Relaxed structures from a DFT study of a vacancy of O next to a vacancy of Zr in ZrSiO4 (I41/amd)

They can include metastable forms and reference structures, such as a clean host or a free molecule. Learned potentials proposed many of the starting structures, and made any amorphous part.

A periodic cell (O119Si30Zr29, charge -2), relaxed in r2SCAN:
178
Lattice="-9.9343 3.3114 -8.9818 3.3114 9.9343 8.9818 9.9343 -3.3114 -8.9818" pbc="T T T"
O 0.017 1.121 -16.073
O 1.337 3.331 -14.313
O 1.221 -0.019 -13.873
Zr 3.307 0.015 -13.468
Si 0.001 3.278 -13.478
O -3.366 2.066 -12.993
O 3.368 2.059 -12.999
O 0.001 2.061 -12.36
O 0.003 4.466 -12.305
Si -3.329 3.313 -11.973
Si 3.321 3.307 -11.976
O 2.1 -0.014 -11.55
O 4.545 -0.03 -11.536
O 2.08 6.64 -11.525
O -4.536 3.324 -10.878
O -2.101 3.31 -10.897
O 2.102 3.311 -10.892
O 4.531 3.304 -10.879
Si 3.314 -0.005 -10.475
Zr -6.649 3.32 -10.487
Zr 0.003 3.25 -10.464
Si 3.311 6.67 -10.457
O 6.64 -1.183 -10.056
O 6.609 1.237 -10.081
O 0.019 1.188 -10.043
O -0.008 5.398 -10.004
O -3.313 1.225 -9.428
O 3.287 1.222 -9.415
O -3.271 5.415 -9.415
O 3.314 5.416 -9.418
O 3.306 7.868 -9.372
Si 6.616 0.045 -8.959
Zr -3.316 3.343 -8.999
Zr 3.319 3.318 -8.983
Si -0.013 6.671 -8.985
O -7.813 3.296 -8.576
O -5.392 3.321 -8.551
O -1.213 3.287 -8.555
O 1.222 3.307 -8.551
O 5.435 3.337 -8.559
O 5.31 -0.001 -8
O 1.221 -0.019 -7.899
O 7.751 0.064 -7.857
O 5.408 6.615 -7.911
O -1.225 6.677 -7.914
O 1.205 6.661 -7.921
Zr 3.333 0.007 -7.475
Si -6.616 3.313 -7.485
Si 0.003 3.311 -7.477
Si 6.649 3.319 -7.476
Zr -3.335 6.635 -7.474
Zr 3.304 6.639 -7.498
O -3.31 2.125 -7.107
O 3.309 2.104 -7.06
O 3.303 4.53 -7.069
O -3.288 4.541 -7.049
O 3.315 8.616 -6.967
O 6.6 -2.095 -6.38
O 0.02 2.095 -6.405
O 6.55 2.124 -6.392
O -6.591 4.505 -6.391
O -0.019 4.538 -6.417
O 6.675 4.549 -6.417
O -0.004 8.718 -6.41
Zr -6.753 6.622 -6.053
Zr 0.029 0.007 -5.986
Zr 6.751 0.02 -6.041
Si -3.307 3.312 -5.996
Si 3.302 3.321 -5.987
Zr -0.012 6.633 -5.992
Zr 6.601 6.635 -6
Si 3.318 9.914 -5.99
O 4.548 0.003 -5.59
O -4.553 6.623 -5.591
O -2.103 6.638 -5.551
O 2.077 6.582 -5.557
O 4.536 6.574 -5.551
O 2.1 0.004 -5.544
O 8.598 0.022 -5.331
O 8.683 3.145 -4.931
O -4.512 3.263 -4.909
O -2.096 3.27 -4.912
O 2.08 3.314 -4.916
O 4.512 3.346 -4.908
O -2.098 9.921 -4.914
O 2.099 9.923 -4.895
Si 3.352 0.004 -4.502
Zr 0.001 3.314 -4.452
Zr 6.596 3.283 -4.484
Si -3.353 6.628 -4.51
Si 3.304 6.606 -4.498
Zr 0.009 9.965 -4.487
O 9.926 5.122 -4.128
O -0.018 5.422 -4.074
O 6.682 5.401 -4.077
O 6.634 7.836 -4.064
O 0.002 7.859 -4.097
O -0.019 1.218 -4.043
O 6.556 1.248 -4.017
O -6.559 7.871 -4.009
O 3.325 1.223 -3.428
O -3.33 5.403 -3.435
O 3.301 5.401 -3.411
O -3.354 7.84 -3.424
O 3.323 7.824 -3.427
Zr -3.298 3.325 -2.99
Zr 3.284 3.308 -2.975
Si 6.655 6.614 -2.997
Si -0.007 6.653 -3.023
Zr -3.316 9.943 -2.998
Zr 3.32 9.926 -3.006
Zr 9.936 3.122 -2.909
O 5.404 3.344 -2.557
O 7.852 3.315 -2.561
O -1.231 3.377 -2.574
O 1.199 3.372 -2.568
O -1.226 9.905 -2.566
O 1.223 9.917 -2.561
O -5.409 9.984 -2.558
O 1.218 -0.06 -1.96
O -1.232 6.699 -1.958
O 1.219 6.689 -1.956
O 5.426 6.606 -1.929
O 7.884 6.589 -1.93
Si 6.626 3.33 -1.493
Zr -3.325 6.625 -1.508
Zr 3.316 6.601 -1.514
Si -0.002 9.93 -1.508
Si -0.016 3.353 -1.438
Zr 9.952 6.702 -1.381
O 3.299 2.101 -1.092
O 3.314 4.533 -1.084
O 9.911 4.541 -1.145
O -3.321 8.712 -1.079
O 3.319 8.685 -1.071
O -3.306 11.15 -1.085
O -0.045 1.977 -0.657
O -0.012 4.672 -0.513
O 6.651 4.554 -0.432
O -0.001 8.726 -0.415
O 6.597 8.697 -0.439
Zr -0.003 6.601 -0.093
Si 3.318 3.313 0.013
Zr 6.598 6.626 0.008
Si -3.319 9.935 -0.013
Si 3.326 9.9 0.001
Zr 0.018 0.142 0.088
O 4.494 6.63 0.413
O 11.122 6.623 0.438
O -2.045 6.593 0.457
O 2.037 6.582 0.456
O 8.701 6.655 0.453
O 4.625 3.3 0.978
O -2.09 9.934 1.04
O 2.093 9.921 1.048
O 2.183 3.333 1.119
Zr 0.002 9.992 1.431
Si 3.28 6.617 1.503
Si 9.923 6.64 1.53
O 6.609 5.421 1.92
O 6.6 7.844 1.921
O -0.001 7.837 2.009
O 3.373 5.424 2.588
O 3.264 7.852 2.558
O -3.327 12.018 2.558
Si 6.619 6.633 2.998
O -1.226 10.088 3.329
O 1.23 10.091 3.335
Si -0.006 7.305 3.51
O 1.243 6.462 4.057
O 5.408 6.655 4.076
Si 0 10.012 4.371
Zr 3.324 6.594 4.501
O 3.267 8.717 4.881
O 6.66 8.719 5.556
O -0.013 11.007 5.618
Si 3.28 9.911 5.999
O 2 9.822 6.992
